Relaxed structures: amorphous As30Ge18Te52

A learned potential made each cell by melting and quenching, and DFT then relaxed it at 0 K.

A cell of the glass, with its volume free (As30Ge18Te52), relaxed in r2SCAN+rVV10:
100
Lattice="14.8665 0 0 0 14.8665 0 0 0 14.8665" pbc="T T T"
Te 0.973 0.518 0.073
Te 6.349 7.177 0.348
As 10.301 12.224 0.361
Te 9.017 2.717 0.511
Ge 9.193 9.999 0.612
As 13.264 7.207 0.708
As 6.524 14.647 0.816
Te 12.055 0.628 1.034
As 11.13 6.004 1.141
Ge 3.921 7.303 1.321
Te 14.359 11.837 1.277
As 4.426 13.401 1.326
As 6.707 3.673 1.404
Te 2.657 9.645 1.455
Te 13.531 2.765 2.076
As 5.634 11.337 2.052
Te 3.481 1.924 2.298
Te 0.275 6.168 2.324
As 6.062 1.528 2.554
Ge 7.457 7.08 2.728
As 13.531 9.79 2.708
Te 9.472 8.777 2.918
Te 3.703 5.268 3.002
Ge 0.815 8.631 3.023
Te 11.638 4.345 3.189
As 8.036 4.695 3.273
Te 7.358 12.748 3.37
Te 12.236 13.164 3.738
Te 0.533 14.598 4.122
Te 9.309 0.902 4.25
Te 6.015 8.282 4.533
Ge 13.614 11.159 4.733
Te 3.039 0.748 4.91
As 1.079 11.97 4.996
Ge 6.599 4.738 5.256
As 4.604 6.264 5.335
Te 13.938 1.816 5.421
Te 13.069 7.38 5.376
Te 1.911 9.09 5.366
Te 5.372 12.065 5.496
Ge 10.733 14.028 5.672
Te 5.655 2.443 6.177
Ge 7.726 0.873 6.305
Te 1.295 5.008 6.532
Te 12.485 9.793 6.659
Te 9.376 12.093 6.71
Te 8.431 5.6 6.905
As 0.323 7.423 6.932
Ge 7.135 13.399 6.874
As 11.284 1.082 7.134
Ge 0.75 12.562 7.362
Te 12.624 3.736 7.9
Te 2.472 14.412 7.89
As 14.537 1.854 8.013
Ge 4.196 12.283 8.076
As 13.234 12.878 8.071
Te 9.062 1.219 8.529
Te 6.408 6.602 8.529
Te 6.681 9.372 8.551
As 1.035 10.481 8.695
As 12.779 0.295 8.942
Te 10.275 7.919 8.882
Ge 2.149 5 9.026
As 13.515 5.964 9.046
Te 6.264 13.326 9.302
Te 3.228 7.36 9.439
Te 3.642 2.933 9.474
As 10.616 10.325 9.941
As 10.142 4.53 9.995
Ge 14.168 11.641 10.01
Te 3.091 11.086 10.179
As 11.601 6.472 10.608
As 0.308 5.236 10.724
As 0.897 7.683 10.709
Te 0.448 0.324 10.998
Te 12.814 9.742 11.193
Te 6.718 9.523 11.317
Te 10.99 13.537 11.445
Te 11.271 2.79 11.634
Te 8.046 5.02 11.569
Te 7.725 0.74 11.808
As 0.321 12.754 11.942
Ge 9.198 10.128 11.96
As 2.856 3.301 12.09
As 4.194 14.366 12.194
Ge 2.304 0.967 12.695
Ge 8.892 2.861 12.753
As 9.123 12.429 13.031
Ge 13.037 13.298 13.012
Te 1.301 8.468 13.173
Ge 5.795 0.818 13.531
Te 5.089 3.355 13.48
As 13.492 0.787 13.683
Te 9.977 8.296 13.659
Te 3.721 12.421 13.84
Te 2.892 6.246 13.899
Te 12.632 5.174 14.043
As 12.462 11.333 14.367
Te 6.837 10.885 14.626
Te 1.402 4.081 14.712

A cell of the glass, with its volume free (As30Ge18Te52), relaxed in r2SCAN+rVV10:
100
Lattice="14.8436 0 0 0 14.8436 0 0 0 14.8436" pbc="T T T"
As 7.701 1.29 0.087
As 2.259 5.372 0.408
Te 5.057 8.913 0.361
As 1.452 7.699 0.806
As 8.107 10.815 0.895
Te 0.61 11.213 0.923
As 10.091 9.25 0.952
Te 10.581 5.418 1.085
Te 4.522 0.24 1.402
Ge 11.479 11.3 1.359
Te 9.46 13.025 1.417
Te 4.486 5.641 1.845
Te 7.572 3.208 1.917
Te 4.697 12.413 2.256
Te 10.783 1.385 2.577
Te 1.896 2.131 2.702
Te 14.101 13.972 2.983
Te 0.863 7.243 3.293
Te 12.865 10.846 3.545
Te 14.331 3.268 3.634
Te 12.039 8.223 3.588
As 8.747 2.193 4.042
Ge 3.248 6.441 4.018
Ge 12.833 1.075 4.135
Te 8.946 6.13 4.211
Te 8.571 10.493 4.354
Te 4.887 8.493 4.543
Te 7.195 0.1 4.575
As 2.719 0.887 4.823
Ge 0.949 14.001 4.976
Ge 9.953 8.452 5.217
Te 2.035 11.614 5.174
Ge 3.034 4.323 5.504
As 0.509 4.019 6.059
Te 6.39 4.604 6.074
Te 10.608 5.072 6.156
Te 5.683 12.129 6.501
As 12.592 0.9 6.572
Te 11.211 13.535 6.616
As 2.142 7.655 6.716
Te 14.687 10.801 6.69
As 8.242 11.616 6.708
As 1.604 1.924 6.82
Te 13.609 7.339 6.801
Ge 6.879 0.969 7.047
As 7.886 7.707 7.043
As 14.81 0.024 7.088
As 4.356 8.653 7.105
As 5.088 2.728 7.432
Ge 5.729 6.639 7.606
As 10.719 9.328 7.565
Te 9.077 2 7.885
Te 2.538 5.413 7.998
As 0.542 8.765 8.25
As 9.162 5.984 8.28
As 8.377 9.732 8.334
As 5.843 13.986 8.356
Te 12.373 3.862 8.694
Ge 12.737 6.414 9.026
Ge 10.277 14.667 8.951
As 14.048 12.728 9.093
As 10.623 7.645 9.373
Te 7.991 13.348 9.698
As 5.071 3.277 9.862
Te 6.276 5.837 10.089
Te 2.68 10.536 10.105
Te 10.644 11.488 10.285
Te 2.703 14.423 10.336
Te 1.325 3.099 10.549
Te 13.236 10.55 10.496
Te 5.451 8.635 10.8
As 0.998 12.475 10.79
Te 13.204 14.749 10.774
Te 6.998 1.891 10.905
Te 14.426 6.817 10.968
As 12.007 3.428 11.259
Ge 0.731 0.789 11.518
Ge 14.249 4.297 11.738
As 11.115 5.59 12.113
Te 8.345 8.732 12.289
As 1.874 9.611 12.457
Te 5.873 12.427 12.725
Te 10.137 12.773 12.735
Te 3.22 5.799 12.801
Ge 3.928 8.291 12.932
Ge 6.38 2.663 13.337
Te 10.929 8.999 13.312
Ge 8.086 11.145 13.319
Te 9.855 1.844 13.498
Te 7.092 5.166 13.581
Ge 9.621 4.445 13.719
As 2.186 11.719 13.705
As 3.506 0.02 13.808
Te 3.85 2.616 13.881
Te 0.909 0.392 14.11
Ge 12.504 5.854 14.234
Te 14.181 3.85 14.295
Te 13.156 12.175 14.372
Te 13.844 8.064 14.686
Ge 4.442 11.381 14.695

A cell of the glass, with its volume free (As30Ge18Te52), relaxed in r2SCAN+rVV10:
100
Lattice="14.7095 0 0 0 14.7095 0 0 0 14.7095" pbc="T T T"
Te 12.245 4.397 0.053
Te 9.328 11.427 0.528
Te 5.915 14.404 0.847
As 3.434 11.888 0.931
Te 1.451 10.18 0.958
Te 10.352 2.814 1.248
Ge 10.287 9.053 1.215
Te 1.322 14.487 1.289
As 12.689 8.934 1.599
Te 5.334 10.208 1.9
Te 12.391 12.945 1.935
Te 6.612 6.104 1.996
Ge 0.705 3.459 2.207
Te 12.592 6.298 2.188
Ge 9.55 5.661 2.507
Te 3.31 6.503 2.536
Ge 6.513 12.568 2.597
As 8.889 12.065 3.118
Te 6.52 2.85 3.304
Ge 14.42 13.806 3.259
Te 9.161 8.358 3.494
Te 9.486 14.618 3.474
Te 2.617 1.993 3.597
Te 13.231 2.675 3.592
Te 0.793 5.827 3.674
Te 1.366 12.012 4.19
Ge 7.253 0.73 4.614
As 11.5 8.529 4.823
Te 5.383 13.547 4.764
Ge 4.26 7.361 4.877
Te 9.717 4.553 4.981
Te 4.523 9.985 4.965
As 13.917 0.671 5.078
As 2.874 4.25 5.227
Te 6.602 6.236 5.344
Ge 5.379 3.865 5.449
As 1.61 0.765 5.727
Te 10.971 12.059 5.692
Ge 7.139 9.96 5.978
Ge 11.151 6.392 6.11
Te 14.324 8.943 6.589
As 10.285 9.754 6.608
Ge 0.529 11.406 6.575
Te 8.079 1.647 6.922
Te 13.404 5.249 6.875
Te 2.751 6.634 6.873
Te 1.869 2.885 7.28
As 5.57 2.311 7.39
Te 6.95 12.253 7.488
As 13.599 13.05 7.528
Ge 9.488 13.415 7.611
Te 2.855 11.419 7.843
Te 6.48 8.274 8.049
Ge 12.245 9.497 8.08
As 9.855 6.976 8.157
Te 11.774 1.381 8.258
Ge 12.101 3.962 8.717
As 9.691 4.589 8.732
Ge 3.774 8.416 8.703
Te 0.438 14.612 9.053
Te 5.682 4.172 9.253
Te 8.907 11.383 9.376
Te 12.742 11.579 9.5
As 11.756 7.615 9.577
Te 1.283 5.8 9.845
Ge 2.04 12.752 9.925
Te 8.055 0.724 10.414
Te 0.764 8.489 10.523
As 6.571 9.436 10.479
Ge 10.661 1.145 10.64
As 3.738 2.993 10.598
Te 4.292 13.784 10.695
Te 13.309 4.142 11.021
Te 4.815 7.463 11.139
As 8.307 7.794 11.145
As 10.512 9.013 11.249
Te 9.345 4.717 11.335
As 2.783 4.938 11.848
As 1.212 1.424 11.885
As 2.782 9.624 11.857
As 11.209 3.055 12.112
Te 0.984 11.662 12.071
Te 8.197 13.382 12.223
Te 11.403 13.914 12.271
As 4.838 1.988 12.63
As 3.186 0.145 12.84
As 11.534 7.385 12.835
Te 13.658 0.692 13.277
As 1.388 3.465 13.333
As 7.691 8.206 13.516
Te 5.036 10.863 13.786
Te 6.271 6.017 13.917
As 13.24 8.919 13.899
Te 0.376 7.028 14.084
As 2.599 8.45 14.079
Te 8.081 2.533 14.277
As 9.71 7.177 14.467
Te 3.662 3.226 14.633
Ge 14.231 12.969 14.577
As 8.352 14.655 14.625

A cell of the glass, with its volume free (As30Ge18Te52), relaxed in r2SCAN+rVV10:
100
Lattice="14.8165 0 0 0 14.8165 0 0 0 14.8165" pbc="T T T"
Ge 3.282 1.443 0.274
As 11.894 7.159 0.435
Te 12.414 13.586 0.452
Te 2.127 5.442 0.673
As 9.498 7.575 0.803
As 8.659 5.234 1.111
Ge 11.805 3.354 1.192
Te 14.152 2.386 1.838
Te 10.437 10.696 2.026
As 9.244 0.481 2.123
Te 5.321 9.256 2.115
Te 6.88 14.049 2.087
As 1.606 8.738 2.322
As 8.232 2.628 2.618
As 10.148 4.189 2.848
Ge 3.235 4.42 2.751
Te 13.055 6.555 2.843
Te 14.107 9.942 2.808
Te 3.127 10.819 2.806
Te 3.385 1.817 2.86
Te 0.169 12.594 3.124
Te 5.633 5.287 3.285
Te 8.821 7.196 3.943
Ge 4.768 7.641 4.075
Te 11.839 0.812 4.449
Ge 2.309 7.706 4.459
Ge 11.345 7.467 4.63
Te 11.282 10.13 4.638
Te 1.555 5.162 4.673
Te 8.622 13.057 4.82
Te 7.632 2.319 5.175
As 8.751 9.374 5.425
Ge 9.526 0.582 5.646
Te 0.687 0.664 5.628
Te 4.474 12.617 5.571
As 14.754 12.945 5.732
As 12.262 13.29 5.651
Te 5.71 9.085 6.073
As 3.798 4.827 6.305
As 3.688 0.758 6.632
Ge 6.728 13.172 6.675
As 2.078 8.497 6.789
Te 6.906 5.465 7.042
As 14.628 7.52 7.022
Te 10.807 4.348 7.132
As 11.518 7.031 7.107
Te 13.294 9.74 7.204
As 9.342 8.245 7.602
Te 6.274 0.766 7.705
Ge 13.956 1.028 7.773
Te 2.83 3.006 7.897
As 3.1 6.558 7.973
Ge 5.43 7.381 8.029
As 12.283 14.001 8.02
Te 9.999 0.437 8.201
Te 13.263 3.544 8.287
Te 10.115 10.686 8.365
Te 7.383 11.432 8.6
Te 3.835 11.936 8.557
Ge 3.131 14.488 8.826
As 7.413 3.833 9.083
Te 0.2 6.686 9.528
Te 0.719 0.325 9.755
Te 14.797 10.661 10.173
As 5.337 4.501 10.295
Te 5.919 8.584 10.291
Te 8.978 5.523 10.432
Te 12.501 7.138 10.581
As 6.514 14.465 10.614
Te 4.175 0.916 11.031
Ge 6.629 6.274 11.319
Te 8.083 1.595 11.464
Te 3.646 12.236 11.504
Te 10.383 13.363 11.644
Te 2.274 3.835 11.668
Ge 13.477 9.185 11.86
Ge 1.85 10.51 11.983
Ge 5.85 2.876 12.083
As 9.844 10.239 12.254
Te 13.275 1.807 12.379
Te 14.503 4.231 12.618
Te 2.49 8.05 12.57
As 12.706 12.66 12.806
Te 9.734 7.66 12.902
Ge 6.721 13.404 12.871
Te 6.087 10.939 13.389
As 11.993 10.367 13.473
As 0.15 8.366 13.709
As 9.463 4.143 13.849
Te 6.057 6.588 13.841
As 8.991 13.34 13.884
Ge 3.394 3.732 14.016
As 11.829 4.922 14.12
As 5.821 4.044 14.328
Te 0.675 10.899 14.307
As 8.636 10.929 14.329
Te 1.625 14.389 14.336
Te 5.824 0.562 14.61
Te 10.324 1.639 14.603
Ge 14.103 0.707 14.657

A cell of the glass, with its volume free (As30Ge18Te52), relaxed in r2SCAN+rVV10:
100
Lattice="14.6527 0 0 0 14.6527 0 0 0 14.6527" pbc="T T T"
Te 13.666 6.576 0.29
Te 12.067 2.797 0.723
Ge 14.616 11.338 0.824
Te 4.008 1.145 1.163
Te 9.297 5.53 1.196
Te 0.46 3.532 1.473
Te 3.639 6.048 1.56
Te 6.657 10.788 1.644
Ge 1.542 0.248 1.735
Te 8.116 14.354 1.741
Te 0.927 9.143 1.823
Te 3.793 10.298 1.897
Te 11.209 13.075 1.919
As 5.696 7.412 2.402
As 13.759 12.705 2.638
Te 7.706 3.826 2.719
As 6.128 13.028 2.888
As 4.122 2.917 3.076
Te 11.505 9.081 3.352
Ge 1.675 3.096 3.694
Te 12.48 5.369 3.827
As 4.216 8.662 3.911
Ge 6.651 5.867 4.033
Ge 13.233 10.864 4.141
Te 1.817 13.529 4.342
Ge 10.539 13.15 4.438
As 8.962 11.219 4.471
Te 1.815 5.609 4.6
Te 5.488 1.381 4.847
As 8.669 7.023 4.927
Te 0.536 9.237 4.95
Te 0.438 1.268 5.169
Ge 5.635 10.218 5.235
As 6.93 12.409 5.157
Te 9.688 0.825 5.259
Ge 12.64 7.608 5.276
As 4.049 13.424 5.797
Te 13.153 3.771 6.031
Te 4.989 5.264 5.958
Te 12.601 12.63 5.96
As 9.278 4.905 6.124
Te 7.254 8.463 6.691
As 0.381 5.463 6.801
Ge 9.142 10.424 6.79
Te 3.814 10.984 6.945
As 5.004 2 7.399
Te 7.149 4.365 7.57
As 10.043 14.448 7.638
Ge 0.374 9.205 7.733
Te 11.311 9.342 7.723
Te 3.179 0.038 7.901
As 6.63 0.236 8.131
Te 10.673 5.535 8.267
Te 2.771 8.032 8.261
Te 1.651 3.766 8.351
Te 0.525 11.851 8.461
Te 12.444 0.507 8.656
Te 8.144 11.899 8.693
As 8.681 1.397 8.942
Te 13.695 7.502 9.244
Te 6.161 10.085 9.621
As 12.808 12.694 9.559
As 8.76 6.816 9.656
Ge 2.357 5.848 9.809
As 10.882 10.314 10.141
As 5.368 14.357 10.23
Te 4.956 5.808 10.289
Te 0.675 0.581 10.727
Ge 3.598 9.245 10.787
Te 2.552 11.696 10.807
As 9.171 14.401 10.774
Te 3.942 1.858 10.899
As 13.084 9.376 11.063
As 6.033 3.48 11.166
As 9.578 8.489 11.267
Te 12.947 3.95 11.395
Te 9.092 4.874 11.423
As 10.925 1.362 11.613
As 13.939 13.224 11.719
As 0.815 6.076 11.757
As 11.698 7.544 12.084
Te 7.139 0.549 12.171
Ge 6.668 10.228 12.166
Ge 0.018 2.411 12.508
Te 2.123 8.145 12.849
Te 2.155 4.027 12.874
Te 8.754 11.541 13.009
As 12.08 14.294 12.976
Te 4.377 11.219 13.088
Ge 4.175 6.262 13.45
Ge 7.812 5.609 13.619
Ge 11.836 5.021 13.65
Te 6.498 7.926 13.673
Te 9.657 2.089 13.833
Te 5.935 3.777 13.826
Te 12.582 10.752 13.862
As 13.682 1 14.322
Ge 6.819 13.02 14.262
Te 1.709 12.995 14.43
As 11.704 8.318 14.451

A cell of the glass, with its volume free (As30Ge18Te52), relaxed in r2SCAN+rVV10:
100
Lattice="14.7704 0 0 0 14.7704 0 0 0 14.7704" pbc="T T T"
As 0.356 5.509 0.125
Te 13.249 8.632 0.12
Te 5.695 14.094 0.088
Te 9.968 10.671 0.178
Te 5.695 6.278 0.797
As 4.171 8.453 0.771
Ge 6.67 11.752 0.841
As 9.598 6.245 1.045
Ge 13.837 12.96 1.147
Te 9.795 14.093 1.471
As 13.193 5.9 1.691
Te 7.515 2.887 1.849
Te 12.916 3.256 1.886
As 14.053 0.459 2.15
Te 4.717 2.804 2.217
As 8.065 7.756 2.336
As 8.674 11.854 2.339
Te 4.996 10.394 2.36
Te 12.683 11.146 2.642
Ge 3.159 7.432 2.891
Te 1.75 0.517 3.042
Te 1.277 9.229 3.121
Te 2.037 5.019 3.421
As 6.896 5.95 3.694
Te 10.178 8.565 3.767
Te 1.73 12.625 3.808
Ge 14.353 5.968 3.916
Te 9.435 0.416 4.057
Te 7.034 13.794 4.095
As 12.757 0.381 4.24
Te 10.922 4.205 4.347
Ge 12.693 12.742 4.68
Te 5.035 7.548 4.758
As 14.576 8.19 4.993
Ge 10.266 6.536 5.367
Te 5.204 3.435 5.621
As 13.15 4.618 5.705
As 14.636 0.29 5.909
As 10.616 12.382 5.944
As 0.071 12.572 5.928
Ge 3.255 5.375 6.137
Te 7.913 5.899 6.234
Ge 1.702 7.53 6.491
Te 7.064 10.087 6.56
Ge 7.493 12.81 6.621
As 11.455 10.194 6.67
Te 4.891 13.4 6.71
As 12.278 6.744 6.776
Te 2.844 9.892 6.872
As 2.661 1.349 7.209
As 12.876 0.966 7.515
Te 1.466 3.658 7.51
Te 8.86 0.566 7.695
As 5.065 1.913 7.68
Ge 11.121 13.952 7.822
Te 9.311 9.337 7.953
Ge 8.406 3.293 8.125
Te 4.722 6.173 8.569
Te 0.382 6.834 8.663
Te 10.924 3.41 8.926
Te 12.768 10.746 8.904
Te 1.899 12.499 8.921
Te 11.334 6.117 9.137
Ge 4.508 12.791 9.179
Ge 1.747 0.297 9.299
As 3.657 9.179 9.251
Ge 4.864 3.675 9.436
As 5.596 10.664 9.809
Te 14.008 0.692 9.883
Ge 2.501 6.035 10.037
As 11.456 12.731 9.977
Te 9.01 11.788 10.292
As 5.233 0.004 10.586
Te 7.154 3.516 10.636
As 2.742 3.653 10.802
Te 1.669 9.897 10.884
Te 14.484 4.206 11.201
Te 9.338 0.69 11.52
Te 8.256 6.375 11.557
Te 2.909 0.412 11.679
Te 10.237 8.422 12.043
Te 2.497 7.529 12.227
Te 13.459 9.834 12.349
Te 4.723 11.134 12.309
Ge 6.173 13.351 12.402
As 14.399 12.309 12.541
As 8.669 13.137 12.564
As 14.031 6.333 12.775
As 12.963 2.941 12.894
Te 3.894 4.608 12.987
Te 11.637 5.194 13.05
Te 7.427 10.178 13.646
Te 9.781 2.24 13.784
Te 12.469 13.618 13.793
As 7.34 3.214 14.011
Ge 7.903 5.671 14.053
Te 3.788 2.193 14.485
Ge 10.662 8.135 14.599
As 14.682 3.086 14.689
Te 1.191 12.152 14.656
